Relaxed structures: bilayer TaCoTe2

The layers stand free in vacuum.

One layer alone (4 Co, 4 Ta and 8 Te atoms), relaxed in r2SCAN+rVV10:
16
Lattice="6.2465 0 0 0 7.8011 0 0 0 27" pbc="T T F"
Te 4.715 1.797 14.888
Te 4.654 5.697 14.888
Te 1.591 0.01 15.513
Te 1.532 3.911 15.513
Co 5.313 3.737 16.412
Co 4.057 7.637 16.412
Ta 3.021 2.13 17.102
Ta 0.102 6.031 17.102
Ta 6.144 1.345 17.308
Ta 3.226 5.246 17.308
Co 0.934 3.639 17.998
Co 2.189 7.54 17.998
Te 4.714 3.466 18.897
Te 4.655 7.366 18.897
Te 1.592 1.679 19.522
Te 1.531 5.58 19.522
